Relaxed structures: La2GaAl2Ge

Biaxial strain was applied to La2GaAl2Ge in the (0001) plane. Positive strain is tensile. Indices refer to the conventional cell of the ordered crystal (P-6m2). The atoms and the rest of the lattice relaxed, so that the only stress is the imposed one.

La2GaAl2Ge (P-6m2), relaxed in WC (GPAW):
{"group": "P-6m2", "cell": {"a": 4.321, "c": 8.706}, "sites": [["Al", "1c", "1/3", "2/3", 0], ["Al", "1d", "1/3", "2/3", 0.5], ["Ga", "1a", 0, 0, 0], ["Ge", "1b", 0, 0, 0.5], ["La", "2i", "2/3", "1/3", 0.2502]]}

La2GaAl2Ge (P-6m2), relaxed in HSE06 (our DFT code):
{"group": "P-6m2", "cell": {"a": 4.323, "c": 8.88}, "sites": [["Al", "1c", "1/3", "2/3", 0], ["Al", "1d", "1/3", "2/3", 0.5], ["Ga", "1a", 0, 0, 0], ["Ge", "1b", 0, 0, 0.5], ["La", "2i", "2/3", "1/3", 0.2496]]}

La2GaAl2Ge (P-6m2), relaxed in HISS+SOC (our DFT code):
{"group": "P-6m2", "cell": {"a": 4.308, "c": 8.905}, "sites": [["Al", "1c", "1/3", "2/3", 0], ["Al", "1d", "1/3", "2/3", 0.5], ["Ga", "1a", 0, 0, 0], ["Ge", "1b", 0, 0, 0.5], ["La", "2i", "2/3", "1/3", 0.2492]]}

La2GaAl2Ge (P-6m2), relaxed in rev-vdW-DF2 (CP2K):
{"group": "P-6m2", "cell": {"a": 4.343, "c": 8.866}, "sites": [["Al", "1c", "1/3", "2/3", 0], ["Al", "1d", "1/3", "2/3", 0.5], ["Ga", "1a", 0, 0, 0], ["Ge", "1b", 0, 0, 0.5], ["La", "2i", "2/3", "1/3", 0.2492]]}

La2GaAl2Ge (P-6m2), -0.5% biaxial strain in the (0001) plane, relaxed in r2SCAN (our DFT code):
{"group": "P-6m2", "cell": {"a": 4.298, "c": 8.993}, "sites": [["Al", "1c", "1/3", "2/3", 0], ["Al", "1d", "1/3", "2/3", 0.5], ["Ga", "1a", 0, 0, 0], ["Ge", "1b", 0, 0, 0.5], ["La", "2i", "2/3", "1/3", 0.2494]]}

La2GaAl2Ge (P-6m2), -0.5% biaxial strain in the (0001) plane, relaxed in PBEsol (our DFT code):
{"group": "P-6m2", "cell": {"a": 4.284, "c": 8.732}, "sites": [["Al", "1c", "1/3", "2/3", 0], ["Al", "1d", "1/3", "2/3", 0.5], ["Ga", "1a", 0, 0, 0], ["Ge", "1b", 0, 0, 0.5], ["La", "2i", "2/3", "1/3", 0.25]]}

La2GaAl2Ge (P-6m2), -0.5% biaxial strain in the (0001) plane, relaxed in WC (GPAW):
{"group": "P-6m2", "cell": {"a": 4.299, "c": 8.741}, "sites": [["Al", "1c", "1/3", "2/3", 0], ["Al", "1d", "1/3", "2/3", 0.5], ["Ga", "1a", 0, 0, 0], ["Ge", "1b", 0, 0, 0.5], ["La", "2i", "2/3", "1/3", 0.2501]]}

La2GaAl2Ge (P-6m2), -0.5% biaxial strain in the (0001) plane, relaxed in mBEEF (VASP):
{"group": "P-6m2", "cell": {"a": 4.286, "c": 8.878}, "sites": [["Al", "1c", "1/3", "2/3", 0], ["Al", "1d", "1/3", "2/3", 0.5], ["Ga", "1a", 0, 0, 0], ["Ge", "1b", 0, 0, 0.5], ["La", "2i", "2/3", "1/3", 0.2495]]}

La2GaAl2Ge (P-6m2), -0.5% biaxial strain in the (0001) plane, relaxed in HSE06 (our DFT code):
{"group": "P-6m2", "cell": {"a": 4.301, "c": 8.91}, "sites": [["Al", "1c", "1/3", "2/3", 0], ["Al", "1d", "1/3", "2/3", 0.5], ["Ga", "1a", 0, 0, 0], ["Ge", "1b", 0, 0, 0.5], ["La", "2i", "2/3", "1/3", 0.2495]]}

La2GaAl2Ge (P-6m2), -0.5% biaxial strain in the (0001) plane, relaxed in HISS+SOC (our DFT code):
{"group": "P-6m2", "cell": {"a": 4.287, "c": 8.934}, "sites": [["Al", "1c", "1/3", "2/3", 0], ["Al", "1d", "1/3", "2/3", 0.5], ["Ga", "1a", 0, 0, 0], ["Ge", "1b", 0, 0, 0.5], ["La", "2i", "2/3", "1/3", 0.2492]]}

La2GaAl2Ge (P-6m2), -0.5% biaxial strain in the (0001) plane, relaxed in rev-vdW-DF2 (CP2K):
{"group": "P-6m2", "cell": {"a": 4.321, "c": 8.898}, "sites": [["Al", "1c", "1/3", "2/3", 0], ["Al", "1d", "1/3", "2/3", 0.5], ["Ga", "1a", 0, 0, 0], ["Ge", "1b", 0, 0, 0.5], ["La", "2i", "2/3", "1/3", 0.2491]]}

La2GaAl2Ge (P-6m2), +0.5% biaxial strain in the (0001) plane, relaxed in r2SCAN (our DFT code):
{"group": "P-6m2", "cell": {"a": 4.341, "c": 8.926}, "sites": [["Al", "1c", "1/3", "2/3", 0], ["Al", "1d", "1/3", "2/3", 0.5], ["Ga", "1a", 0, 0, 0], ["Ge", "1b", 0, 0, 0.5], ["La", "2i", "2/3", "1/3", 0.2497]]}

La2GaAl2Ge (P-6m2), +0.5% biaxial strain in the (0001) plane, relaxed in PBEsol (our DFT code):
{"group": "P-6m2", "cell": {"a": 4.327, "c": 8.663}, "sites": [["Al", "1c", "1/3", "2/3", 0], ["Al", "1d", "1/3", "2/3", 0.5], ["Ga", "1a", 0, 0, 0], ["Ge", "1b", 0, 0, 0.5], ["La", "2i", "2/3", "1/3", 0.2502]]}

La2GaAl2Ge (P-6m2), +0.5% biaxial strain in the (0001) plane, relaxed in WC (GPAW):
{"group": "P-6m2", "cell": {"a": 4.342, "c": 8.671}, "sites": [["Al", "1c", "1/3", "2/3", 0], ["Al", "1d", "1/3", "2/3", 0.5], ["Ga", "1a", 0, 0, 0], ["Ge", "1b", 0, 0, 0.5], ["La", "2i", "2/3", "1/3", 0.2502]]}

La2GaAl2Ge (P-6m2), +0.5% biaxial strain in the (0001) plane, relaxed in mBEEF (VASP):
{"group": "P-6m2", "cell": {"a": 4.329, "c": 8.864}, "sites": [["Al", "1c", "1/3", "2/3", 0], ["Al", "1d", "1/3", "2/3", 0.5], ["Ga", "1a", 0, 0, 0], ["Ge", "1b", 0, 0, 0.5], ["La", "2i", "2/3", "1/3", 0.2497]]}

La2GaAl2Ge (P-6m2), +0.5% biaxial strain in the (0001) plane, relaxed in HSE06 (our DFT code):
{"group": "P-6m2", "cell": {"a": 4.345, "c": 8.852}, "sites": [["Al", "1c", "1/3", "2/3", 0], ["Al", "1d", "1/3", "2/3", 0.5], ["Ga", "1a", 0, 0, 0], ["Ge", "1b", 0, 0, 0.5], ["La", "2i", "2/3", "1/3", 0.2496]]}

La2GaAl2Ge (P-6m2), +0.5% biaxial strain in the (0001) plane, relaxed in HISS+SOC (our DFT code):
{"group": "P-6m2", "cell": {"a": 4.33, "c": 8.876}, "sites": [["Al", "1c", "1/3", "2/3", 0], ["Al", "1d", "1/3", "2/3", 0.5], ["Ga", "1a", 0, 0, 0], ["Ge", "1b", 0, 0, 0.5], ["La", "2i", "2/3", "1/3", 0.2493]]}

La2GaAl2Ge (P-6m2), +0.5% biaxial strain in the (0001) plane, relaxed in rev-vdW-DF2 (CP2K):
{"group": "P-6m2", "cell": {"a": 4.365, "c": 8.832}, "sites": [["Al", "1c", "1/3", "2/3", 0], ["Al", "1d", "1/3", "2/3", 0.5], ["Ga", "1a", 0, 0, 0], ["Ge", "1b", 0, 0, 0.5], ["La", "2i", "2/3", "1/3", 0.2493]]}

La2GaAl2Ge (P-6m2), +1% biaxial strain in the (0001) plane, relaxed in r2SCAN (our DFT code):
{"group": "P-6m2", "cell": {"a": 4.362, "c": 8.894}, "sites": [["Al", "1c", "1/3", "2/3", 0], ["Al", "1d", "1/3", "2/3", 0.5], ["Ga", "1a", 0, 0, 0], ["Ge", "1b", 0, 0, 0.5], ["La", "2i", "2/3", "1/3", 0.2498]]}

La2GaAl2Ge (P-6m2), +1% biaxial strain in the (0001) plane, relaxed in PBEsol (our DFT code):
{"group": "P-6m2", "cell": {"a": 4.349, "c": 8.628}, "sites": [["Al", "1c", "1/3", "2/3", 0], ["Al", "1d", "1/3", "2/3", 0.5], ["Ga", "1a", 0, 0, 0], ["Ge", "1b", 0, 0, 0.5], ["La", "2i", "2/3", "1/3", 0.2502]]}

La2GaAl2Ge (P-6m2), +1% biaxial strain in the (0001) plane, relaxed in WC (GPAW):
{"group": "P-6m2", "cell": {"a": 4.364, "c": 8.635}, "sites": [["Al", "1c", "1/3", "2/3", 0], ["Al", "1d", "1/3", "2/3", 0.5], ["Ga", "1a", 0, 0, 0], ["Ge", "1b", 0, 0, 0.5], ["La", "2i", "2/3", "1/3", 0.2503]]}

La2GaAl2Ge (P-6m2), +1% biaxial strain in the (0001) plane, relaxed in mBEEF (VASP):
{"group": "P-6m2", "cell": {"a": 4.35, "c": 8.842}, "sites": [["Al", "1c", "1/3", "2/3", 0], ["Al", "1d", "1/3", "2/3", 0.5], ["Ga", "1a", 0, 0, 0], ["Ge", "1b", 0, 0, 0.5], ["La", "2i", "2/3", "1/3", 0.2499]]}

La2GaAl2Ge (P-6m2), +1% biaxial strain in the (0001) plane, relaxed in HSE06 (our DFT code):
{"group": "P-6m2", "cell": {"a": 4.366, "c": 8.823}, "sites": [["Al", "1c", "1/3", "2/3", 0], ["Al", "1d", "1/3", "2/3", 0.5], ["Ga", "1a", 0, 0, 0], ["Ge", "1b", 0, 0, 0.5], ["La", "2i", "2/3", "1/3", 0.2497]]}

La2GaAl2Ge (P-6m2), +1% biaxial strain in the (0001) plane, relaxed in HISS+SOC (our DFT code):
{"group": "P-6m2", "cell": {"a": 4.351, "c": 8.848}, "sites": [["Al", "1c", "1/3", "2/3", 0], ["Al", "1d", "1/3", "2/3", 0.5], ["Ga", "1a", 0, 0, 0], ["Ge", "1b", 0, 0, 0.5], ["La", "2i", "2/3", "1/3", 0.2494]]}

La2GaAl2Ge (P-6m2), +1% biaxial strain in the (0001) plane, relaxed in rev-vdW-DF2 (CP2K):
{"group": "P-6m2", "cell": {"a": 4.387, "c": 8.798}, "sites": [["Al", "1c", "1/3", "2/3", 0], ["Al", "1d", "1/3", "2/3", 0.5], ["Ga", "1a", 0, 0, 0], ["Ge", "1b", 0, 0, 0.5], ["La", "2i", "2/3", "1/3", 0.2494]]}

La2GaAl2Ge (P-6m2), +1% biaxial strain in the (0001) plane, other dimensions held, relaxed in r2SCAN (our DFT code):
{"group": "P-6m2", "cell": {"a": 4.362, "c": 8.96}, "sites": [["Al", "1c", "1/3", "2/3", 0], ["Al", "1d", "1/3", "2/3", 0.5], ["Ga", "1a", 0, 0, 0], ["Ge", "1b", 0, 0, 0.5], ["La", "2i", "2/3", "1/3", 0.2497]]}

La2GaAl2Ge (P-6m2), +1% biaxial strain in the (0001) plane, other dimensions held, relaxed in PBEsol (our DFT code):
{"group": "P-6m2", "cell": {"a": 4.349, "c": 8.697}, "sites": [["Al", "1c", "1/3", "2/3", 0], ["Al", "1d", "1/3", "2/3", 0.5], ["Ga", "1a", 0, 0, 0], ["Ge", "1b", 0, 0, 0.5], ["La", "2i", "2/3", "1/3", 0.2502]]}

La2GaAl2Ge (P-6m2), +1% biaxial strain in the (0001) plane, other dimensions held, relaxed in WC (GPAW):
{"group": "P-6m2", "cell": {"a": 4.364, "c": 8.706}, "sites": [["Al", "1c", "1/3", "2/3", 0], ["Al", "1d", "1/3", "2/3", 0.5], ["Ga", "1a", 0, 0, 0], ["Ge", "1b", 0, 0, 0.5], ["La", "2i", "2/3", "1/3", 0.2503]]}

La2GaAl2Ge (P-6m2), +1% biaxial strain in the (0001) plane, other dimensions held, relaxed in mBEEF (VASP):
{"group": "P-6m2", "cell": {"a": 4.35, "c": 8.867}, "sites": [["Al", "1c", "1/3", "2/3", 0], ["Al", "1d", "1/3", "2/3", 0.5], ["Ga", "1a", 0, 0, 0], ["Ge", "1b", 0, 0, 0.5], ["La", "2i", "2/3", "1/3", 0.2498]]}

La2GaAl2Ge (P-6m2), +1% biaxial strain in the (0001) plane, other dimensions held, relaxed in HSE06 (our DFT code):
{"group": "P-6m2", "cell": {"a": 4.366, "c": 8.881}, "sites": [["Al", "1c", "1/3", "2/3", 0], ["Al", "1d", "1/3", "2/3", 0.5], ["Ga", "1a", 0, 0, 0], ["Ge", "1b", 0, 0, 0.5], ["La", "2i", "2/3", "1/3", 0.2497]]}

La2GaAl2Ge (P-6m2), +1% biaxial strain in the (0001) plane, other dimensions held, relaxed in HISS+SOC (our DFT code):
{"group": "P-6m2", "cell": {"a": 4.351, "c": 8.905}, "sites": [["Al", "1c", "1/3", "2/3", 0], ["Al", "1d", "1/3", "2/3", 0.5], ["Ga", "1a", 0, 0, 0], ["Ge", "1b", 0, 0, 0.5], ["La", "2i", "2/3", "1/3", 0.2494]]}

La2GaAl2Ge (P-6m2), +1% biaxial strain in the (0001) plane, other dimensions held, relaxed in rev-vdW-DF2 (CP2K):
{"group": "P-6m2", "cell": {"a": 4.387, "c": 8.864}, "sites": [["Al", "1c", "1/3", "2/3", 0], ["Al", "1d", "1/3", "2/3", 0.5], ["Ga", "1a", 0, 0, 0], ["Ge", "1b", 0, 0, 0.5], ["La", "2i", "2/3", "1/3", 0.2493]]}
